Relaxed surfaces of In2CaBi (P4/nmm)

Miller indices refer to the conventional cell with roughly a = 4.6 Å, c = 11.5 Å. A slab's termination, or an adsorbate's site, needn't be the most stable one. Unless it was free, the lattice is the bulk crystal's, which may come from another functional.

A (001) slab (2 Bi, 2 Ca and 4 In atoms), relaxed in r2SCAN+rVV10:
8
Lattice="4.4694 0 0 0 4.4694 0 0 0 23.8281" pbc="T T F"
In 3.352 1.117 7.485
In 1.117 3.352 7.485
Bi 1.117 1.117 10.01
Ca 3.352 3.352 10.52
Ca 1.117 1.117 13.308
Bi 3.352 3.352 13.818
In 3.352 1.117 16.343
In 1.117 3.352 16.343
